Relaxed structures from a DFT study of these cases:
- the reaction Mn(hfac)* + Cl* + Hhfac(g) → Mn(hfac)2* + HCl(g) at a top Mn atom (originally bonded to 5 Cl) on MnCl2(10-14)
- the reaction Mn(hfac)2* → Mn vacancy + Mn(hfac)2(g) at a top Mn atom (originally bonded to 5 Cl) on MnCl2(10-14)
- the reaction Mn* + 2 Cl* → Mn vacancy + MnCl2(g) at a top Mn atom (originally bonded to 5 Cl) on MnCl2(10-14)
- the reaction Mn* + 2 Cl* + 2 Hhfac(g) → Mn vacancy + Mn(hfac)2(g) + 2 HCl(g) at a top Mn atom (originally bonded to 5 Cl) on MnCl2(10-14)
- the etch reaction MnCl2(s) + 2 Hhfac(g) → Mn(hfac)2(g) + 2 HCl(g) of bulk MnCl2 (R-3m)
- a top Mn atom (originally bonded to 5 Cl) carrying 1 hfac (the surface has 1 Cl fewer) on MnCl2(10-14)
- a top Mn atom (originally bonded to 5 Cl) carrying 2 hfac (the surface has 2 Cl fewer) on MnCl2(10-14)

They can include metastable forms and reference structures, such as a clean host or a free molecule. Learned potentials proposed many of the starting structures, and made any amorphous part.

A slab (C10Cl46F12H2Mn24O4, net moment 120 μB), relaxed in r2SCAN+rVV10 with the first 18 atoms held:
98
Lattice="13.1473 0 0 5.2802 12.0403 0 0 0 27.5" pbc="T T F"
Cl 13.055 0.14 6
Cl 2.979 2.147 6
Cl 6.051 4.154 6
Cl 9.121 6.161 6
Cl 12.193 8.168 6
Cl 15.264 10.174 6
Cl 8.175 0.903 6.336
Cl 11.246 2.909 6.336
Cl 14.317 4.916 6.336
Cl 4.241 6.923 6.336
Cl 7.312 8.93 6.336
Cl 10.383 10.937 6.336
Mn 10.707 0.38 6.488
Mn 13.779 2.386 6.488
Mn 3.703 4.393 6.488
Mn 6.774 6.4 6.488
Mn 9.845 8.407 6.488
Mn 12.916 10.414 6.488
Mn 8.023 1.123 8.837
Mn 11.106 3.125 8.829
Cl 8.623 3.573 8.835
Mn 14.162 5.157 8.827
Mn 4.074 7.181 8.831
Mn 7.144 9.182 8.832
Mn 10.23 11.172 8.835
Cl 10.532 0.642 8.935
Cl 5.542 1.571 8.888
Cl 13.602 2.655 8.927
Cl 3.511 4.681 8.922
Cl 11.682 5.581 8.859
Cl 6.577 6.698 8.919
Cl 14.744 7.616 8.899
Cl 9.657 8.695 8.921
Cl 4.66 9.641 8.904
Cl 12.744 10.686 8.928
Cl 7.748 11.623 8.902
Cl 6.044 4.141 11.294
Cl 9.118 6.184 11.327
Cl 7.962 1.241 11.392
Cl 11.023 3.237 11.381
Mn 8.543 3.695 11.36
Cl 14.08 5.232 11.374
Mn 11.612 5.684 11.413
Cl 4.019 7.269 11.369
Cl 12.188 8.153 11.392
Cl 7.092 9.259 11.378
Mn 4.587 9.757 11.45
Cl 10.194 11.262 11.391
Mn 5.48 1.66 11.458
Cl 2.973 2.127 11.452
Mn 14.699 7.698 11.458
Mn 7.698 11.692 11.464
Cl 13.099 0.166 11.628
Cl 15.239 10.177 11.636
Mn 5.859 4.436 13.722
Cl 8.408 3.914 13.839
Mn 8.922 6.417 13.771
Mn 12.009 8.353 13.842
Mn 2.892 2.322 13.93
Cl 11.453 5.828 13.934
Cl 4.568 9.742 13.918
Cl 5.414 1.929 13.996
Cl 3.481 4.665 13.97
Cl 14.512 7.652 13.978
Cl 7.801 11.838 13.981
Mn 13.178 0.11 14.207
Mn 15.148 10.051 14.186
Cl 6.581 6.641 14.319
Cl 9.668 8.622 14.335
Cl 12.783 10.56 14.326
O 11.354 1.104 14.454
O 14.013 2.209 14.649
C 11.191 1.857 15.438
F 8.906 1.172 15.464
C 13.462 2.778 15.658
C 12.142 2.7 16.042
O 15.784 10.654 15.998
C 9.843 1.77 16.187
F 14.431 4.883 16.16
O 5.312 11.827 16.227
F 2.501 3.105 16.488
F 9.402 2.983 16.557
C 14.391 3.608 16.555
H 11.841 3.247 16.923
F 14.463 8.537 17.014
C 16.116 10.227 17.132
F 10.023 1.064 17.322
C 5.224 11.217 17.313
F 7.538 10.841 17.58
F 14.02 3.584 17.834
C 17.313 10.449 17.808
C 15.018 9.426 17.857
C 6.478 11.385 18.193
F 14.05 10.259 18.263
F 1.452 0.653 18.366
H 17.427 10.012 18.787
F 15.463 8.754 18.924
F 6.366 10.826 19.403

A slab (C10Cl46F12H2Mn24O4, net moment 120 μB), relaxed in r2SCAN+rVV10 with the first 18 atoms held:
98
Lattice="13.1473 0 0 5.2802 12.0403 0 0 0 27.5" pbc="T T F"
Cl 13.055 0.14 6
Cl 2.979 2.147 6
Cl 6.051 4.154 6
Cl 9.121 6.161 6
Cl 12.193 8.168 6
Cl 15.264 10.174 6
Cl 8.175 0.903 6.336
Cl 11.246 2.909 6.336
Cl 14.317 4.916 6.336
Cl 4.241 6.923 6.336
Cl 7.312 8.93 6.336
Cl 10.383 10.937 6.336
Mn 10.707 0.38 6.488
Mn 13.779 2.386 6.488
Mn 3.703 4.393 6.488
Mn 6.774 6.4 6.488
Mn 9.845 8.407 6.488
Mn 12.916 10.414 6.488
Mn 8.033 1.125 8.826
Mn 11.115 3.122 8.834
Cl 8.631 3.576 8.838
Mn 14.169 5.147 8.836
Mn 4.08 7.15 8.827
Mn 7.153 9.173 8.83
Mn 10.232 11.175 8.827
Cl 10.547 0.641 8.934
Cl 5.539 1.578 8.884
Cl 13.611 2.643 8.937
Cl 3.513 4.651 8.921
Cl 11.691 5.575 8.86
Cl 6.588 6.683 8.918
Cl 14.761 7.599 8.905
Cl 9.661 8.696 8.919
Cl 4.675 9.609 8.93
Cl 12.748 10.69 8.925
Cl 7.736 11.632 8.92
Cl 6.036 4.151 11.324
Cl 9.12 6.185 11.325
Cl 12.208 8.168 11.341
Cl 7.985 1.248 11.363
Mn 5.497 1.665 11.437
Cl 11.021 3.246 11.389
Mn 8.538 3.707 11.372
Cl 14.09 5.234 11.387
Mn 11.622 5.701 11.415
Cl 4.023 7.174 11.371
Cl 7.12 9.242 11.379
Cl 10.196 11.269 11.368
Mn 14.708 7.697 11.488
Mn 4.623 9.62 11.485
Mn 7.699 11.711 11.458
Cl 2.986 2.142 11.614
Cl 15.331 10.147 11.602
Cl 13.067 0.07 11.751
Mn 5.923 4.475 13.763
Mn 8.992 6.454 13.77
Mn 12.051 8.477 13.782
Cl 8.39 3.916 13.861
Cl 11.464 5.891 13.909
Cl 5.587 1.862 13.966
Cl 14.474 7.738 13.996
Cl 4.58 9.412 14
Cl 7.809 11.743 13.951
Mn 3.175 2.252 14.125
Cl 12.806 10.726 14.1
Cl 3.587 4.634 14.224
Mn 15.212 10.191 14.193
Mn 5.348 11.705 14.225
Cl 9.72 8.687 14.316
Cl 6.674 6.681 14.352
O 11.063 0.02 14.582
F 12.54 2.116 14.576
F 10.764 3.121 15.307
C 10.876 0.767 15.604
C 11.605 2.124 15.563
O 2.105 2.026 15.825
O 5.528 11.896 16.227
O 15.072 10.208 16.264
C 10.151 0.472 16.738
F 12.227 2.403 16.711
F 4.523 2.664 16.907
C 2.341 1.778 17.035
C 14.979 11.206 17.003
C 6.028 11.974 17.37
H 10.06 1.223 17.508
C 3.414 2.676 17.677
F 2.978 3.937 17.744
C 1.732 0.811 17.829
F 4.87 9.953 17.831
F 13.049 10.547 18.176
C 14.322 10.92 18.367
C 5.398 11.026 18.413
H 2.039 0.729 18.86
F 3.769 2.289 18.905
F 14.959 9.926 18.989
F 17.552 11.679 19.055
F 14.321 11.989 19.176
F 6.279 10.622 19.335

A slab (C10Cl46F12H2Mn24O4, net moment 120 μB), relaxed in r2SCAN+rVV10 with the first 18 atoms held:
98
Lattice="13.1473 0 0 5.2802 12.0403 0 0 0 27.5" pbc="T T F"
Cl 13.055 0.14 6
Cl 2.979 2.147 6
Cl 6.051 4.154 6
Cl 9.121 6.161 6
Cl 12.193 8.168 6
Cl 15.264 10.174 6
Cl 8.175 0.903 6.336
Cl 11.246 2.909 6.336
Cl 14.317 4.916 6.336
Cl 4.241 6.923 6.336
Cl 7.312 8.93 6.336
Cl 10.383 10.937 6.336
Mn 10.707 0.38 6.488
Mn 13.779 2.386 6.488
Mn 3.703 4.393 6.488
Mn 6.774 6.4 6.488
Mn 9.845 8.407 6.488
Mn 12.916 10.414 6.488
Mn 8.03 1.137 8.829
Mn 11.106 3.13 8.834
Cl 8.625 3.586 8.839
Mn 14.163 5.155 8.838
Mn 4.068 7.158 8.827
Mn 7.146 9.178 8.831
Mn 10.229 11.185 8.828
Cl 10.541 0.647 8.932
Cl 5.538 1.587 8.886
Cl 13.604 2.65 8.935
Cl 3.509 4.658 8.92
Cl 11.685 5.58 8.857
Cl 6.579 6.689 8.917
Cl 14.75 7.607 8.903
Cl 9.654 8.706 8.917
Cl 4.668 9.616 8.924
Cl 12.744 10.701 8.924
Cl 7.732 11.637 8.91
Cl 6.035 4.157 11.328
Cl 9.113 6.193 11.331
Cl 12.191 8.176 11.337
Cl 7.984 1.255 11.369
Mn 5.5 1.67 11.443
Cl 11.019 3.253 11.39
Mn 8.539 3.712 11.375
Cl 14.082 5.237 11.386
Mn 11.618 5.708 11.413
Cl 4.008 7.187 11.369
Cl 7.111 9.245 11.375
Cl 10.188 11.277 11.369
Mn 7.685 11.714 11.444
Mn 14.688 7.701 11.485
Mn 4.616 9.633 11.478
Cl 2.988 2.141 11.598
Cl 15.319 10.152 11.593
Cl 13.054 0.081 11.734
Mn 5.908 4.484 13.764
Mn 8.977 6.462 13.778
Mn 12.032 8.489 13.778
Cl 8.387 3.925 13.863
Cl 11.453 5.902 13.906
Cl 7.79 11.748 13.931
Cl 5.587 1.874 13.983
Cl 14.456 7.752 13.991
Cl 4.561 9.419 13.991
Mn 3.178 2.258 14.107
Cl 12.792 10.739 14.088
Cl 3.554 4.639 14.168
Mn 15.2 10.208 14.183
Mn 5.325 11.711 14.207
Cl 9.704 8.696 14.32
Cl 6.655 6.683 14.361
O 11.052 0.038 14.579
F 12.56 2.123 14.611
F 10.778 3.131 15.325
C 10.872 0.775 15.61
C 11.612 2.128 15.588
O 2.281 1.95 15.895
O 15.059 10.216 16.25
O 5.521 11.923 16.2
C 10.142 0.476 16.739
F 12.22 2.397 16.744
F 4.435 3.006 16.918
C 2.618 1.469 17.003
C 14.963 11.212 16.994
C 6.131 11.811 17.291
H 10.057 1.22 17.516
F 5.051 9.725 17.597
C 1.967 0.472 17.733
C 3.908 2.022 17.653
F 4.829 1.052 17.767
F 12.986 10.671 18.143
C 5.488 10.797 18.258
C 14.287 10.924 18.348
H 2.374 0.216 18.701
F 3.662 2.502 18.88
F 14.834 9.854 18.926
F 17.571 11.376 18.853
F 6.32 10.39 19.222
F 14.377 11.954 19.201

A slab (C10Cl46F12H2Mn24O4, net moment 120 μB), relaxed in r2SCAN+rVV10 with the first 18 atoms held:
98
Lattice="13.1473 0 0 5.2802 12.0403 0 0 0 27.5" pbc="T T F"
Cl 13.055 0.14 6
Cl 2.979 2.147 6
Cl 6.051 4.154 6
Cl 9.121 6.161 6
Cl 12.193 8.168 6
Cl 15.264 10.174 6
Cl 8.175 0.903 6.336
Cl 11.246 2.909 6.336
Cl 14.317 4.916 6.336
Cl 4.241 6.923 6.336
Cl 7.312 8.93 6.336
Cl 10.383 10.937 6.336
Mn 10.707 0.38 6.488
Mn 13.779 2.386 6.488
Mn 3.703 4.393 6.488
Mn 6.774 6.4 6.488
Mn 9.845 8.407 6.488
Mn 12.916 10.414 6.488
Mn 8.026 1.118 8.836
Mn 11.11 3.123 8.829
Cl 8.626 3.569 8.836
Mn 14.162 5.152 8.827
Mn 4.074 7.177 8.83
Mn 7.149 9.182 8.832
Mn 10.232 11.169 8.834
Cl 10.535 0.64 8.935
Cl 5.545 1.568 8.887
Cl 13.605 2.651 8.928
Cl 3.51 4.678 8.922
Cl 11.682 5.579 8.86
Cl 6.578 6.697 8.919
Cl 14.743 7.612 8.9
Cl 9.661 8.693 8.921
Cl 4.663 9.638 8.904
Cl 12.746 10.682 8.928
Cl 7.75 11.622 8.902
Cl 6.044 4.139 11.296
Cl 9.118 6.18 11.327
Cl 7.967 1.237 11.392
Cl 11.023 3.236 11.381
Mn 8.543 3.692 11.362
Cl 14.08 5.228 11.374
Mn 11.613 5.682 11.415
Cl 4.019 7.266 11.368
Cl 12.188 8.152 11.392
Cl 7.096 9.255 11.377
Mn 4.591 9.755 11.45
Cl 10.199 11.26 11.391
Mn 5.488 1.656 11.456
Cl 2.979 2.121 11.454
Mn 14.699 7.693 11.458
Mn 7.7 11.686 11.463
Cl 13.103 0.164 11.633
Cl 15.242 10.172 11.64
Mn 5.861 4.435 13.724
Cl 8.408 3.911 13.841
Mn 8.922 6.413 13.77
Mn 12.01 8.347 13.841
Mn 2.897 2.319 13.934
Cl 11.453 5.824 13.936
Cl 4.575 9.734 13.918
Cl 5.418 1.925 13.995
Cl 3.483 4.662 13.971
Cl 14.515 7.644 13.979
Cl 7.808 11.83 13.979
Mn 13.186 0.1 14.212
Mn 15.155 10.039 14.191
Cl 6.582 6.639 14.324
Cl 9.669 8.617 14.337
Cl 12.79 10.55 14.336
O 11.366 1.102 14.461
O 14.023 2.199 14.658
C 11.203 1.852 15.446
F 8.916 1.173 15.465
C 13.475 2.767 15.669
O 15.798 10.657 15.995
C 12.155 2.691 16.054
C 9.852 1.771 16.189
F 14.444 4.871 16.178
O 5.328 11.814 16.231
F 2.518 3.092 16.491
F 9.413 2.986 16.556
C 14.408 3.593 16.566
H 11.856 3.236 16.937
F 14.492 8.524 17.025
C 16.114 10.242 17.137
F 10.026 1.066 17.327
C 5.229 11.214 17.322
F 7.531 10.787 17.605
F 14.042 3.562 17.847
C 17.307 10.463 17.821
C 15.005 9.451 17.855
F 14.012 10.282 18.199
C 6.483 11.371 18.203
F 1.491 0.636 18.349
H 17.41 10.036 18.806
F 15.423 8.823 18.959
F 6.354 10.841 19.425

A slab (C10Cl46F12H2Mn24O4, net moment 120 μB), relaxed in r2SCAN+rVV10 with the first 18 atoms held:
98
Lattice="13.1473 0 0 5.2802 12.0403 0 0 0 27.5" pbc="T T F"
Cl 13.055 0.14 6
Cl 2.979 2.147 6
Cl 6.051 4.154 6
Cl 9.121 6.161 6
Cl 12.193 8.168 6
Cl 15.264 10.174 6
Cl 8.175 0.903 6.336
Cl 11.246 2.909 6.336
Cl 14.317 4.916 6.336
Cl 4.241 6.923 6.336
Cl 7.312 8.93 6.336
Cl 10.383 10.937 6.336
Mn 10.707 0.38 6.488
Mn 13.779 2.386 6.488
Mn 3.703 4.393 6.488
Mn 6.774 6.4 6.488
Mn 9.845 8.407 6.488
Mn 12.916 10.414 6.488
Mn 8.024 1.14 8.835
Mn 11.102 3.123 8.833
Mn 14.166 5.141 8.827
Cl 11.683 5.579 8.834
Mn 4.082 7.164 8.83
Mn 7.152 9.18 8.83
Mn 10.239 11.182 8.829
Cl 10.542 0.643 8.935
Cl 5.54 1.581 8.905
Cl 13.605 2.644 8.932
Cl 8.626 3.579 8.862
Cl 3.515 4.665 8.925
Cl 6.581 6.692 8.919
Cl 14.755 7.606 8.883
Cl 9.657 8.697 8.918
Cl 4.668 9.633 8.921
Cl 12.754 10.697 8.921
Cl 7.746 11.625 8.927
Cl 6.054 4.147 11.344
Cl 9.099 6.177 11.331
Cl 12.201 8.182 11.318
Cl 7.982 1.24 11.386
Cl 11.036 3.251 11.385
Mn 8.548 3.689 11.419
Cl 14.079 5.232 11.365
Mn 11.603 5.71 11.366
Cl 4.01 7.235 11.373
Mn 14.691 7.676 11.435
Cl 7.106 9.238 11.381
Cl 10.237 11.245 11.37
Mn 5.481 1.667 11.487
Mn 4.619 9.697 11.46
Mn 7.751 11.676 11.479
Cl 2.984 2.08 11.599
Cl 15.272 10.171 11.591
Cl 13.109 0.116 11.76
Mn 5.828 4.414 13.785
Mn 8.914 6.397 13.779
Mn 11.947 8.424 13.755
Cl 8.445 3.907 13.913
Cl 11.478 5.929 13.854
Cl 5.538 1.898 13.991
Cl 14.478 7.695 13.964
Cl 4.534 9.622 13.951
Cl 7.958 11.634 13.993
Cl 3.462 4.618 14.095
Mn 15.083 10.066 14.091
Mn 2.991 2.196 14.186
Cl 12.735 10.638 14.178
Mn 5.547 11.874 14.237
Cl 6.576 6.626 14.328
Cl 9.634 8.611 14.366
F 11.437 1.539 14.628
O 13.971 1.931 14.614
F 11.284 3.528 15.485
C 11.853 2.335 15.643
C 13.391 2.434 15.638
O 15.729 11.011 15.764
O 5.35 11.759 16.237
O 3.067 2.326 16.256
C 13.984 2.993 16.748
F 11.387 1.818 16.785
F 14.117 9.077 16.858
C 2.214 2.853 16.997
C 15.833 10.689 16.976
C 5.047 11.278 17.353
H 13.354 3.409 17.52
C 14.544 10.121 17.6
F 13.583 11.048 17.592
C 16.962 10.788 17.785
F 7.333 10.874 17.8
F 3.518 4.465 18.103
C 2.773 3.372 18.335
C 6.208 11.309 18.367
F 1.131 0.541 18.767
H 16.886 10.446 18.804
F 3.549 2.454 18.91
F 14.701 9.69 18.854
F 1.808 3.709 19.203
F 5.973 10.574 19.459

A molecule (C10F12H2MnO4, net moment 5 μB), relaxed in r2SCAN+rVV10:
29
C10F12H2MnO4
Mn -0.024 0.004 -0.044
O -0.892 1.78 -0.444
C -0.326 2.905 -0.461
C -1.284 4.062 -0.788
F -2.266 4.111 0.12
F -1.839 3.868 -1.991
F -0.673 5.254 -0.802
C 1.019 3.191 -0.224
C 1.946 2.194 0.079
C 3.411 2.593 0.324
F 3.613 3.913 0.223
F 4.203 1.984 -0.567
F 3.79 2.208 1.548
O 1.743 0.955 0.184
H 1.351 4.214 -0.276
O -0.73 -1.159 1.447
C -1.056 -2.373 1.361
C -1.551 -2.965 2.69
F -2.625 -2.29 3.117
F -0.596 -2.859 3.621
F -1.888 -4.257 2.589
C -1.015 -3.192 0.232
C -0.581 -2.724 -1.009
C -0.563 -3.692 -2.203
F -1.336 -3.217 -3.187
F -1.004 -4.916 -1.885
F 0.685 -3.811 -2.673
O -0.181 -1.565 -1.302
H -1.329 -4.218 0.321
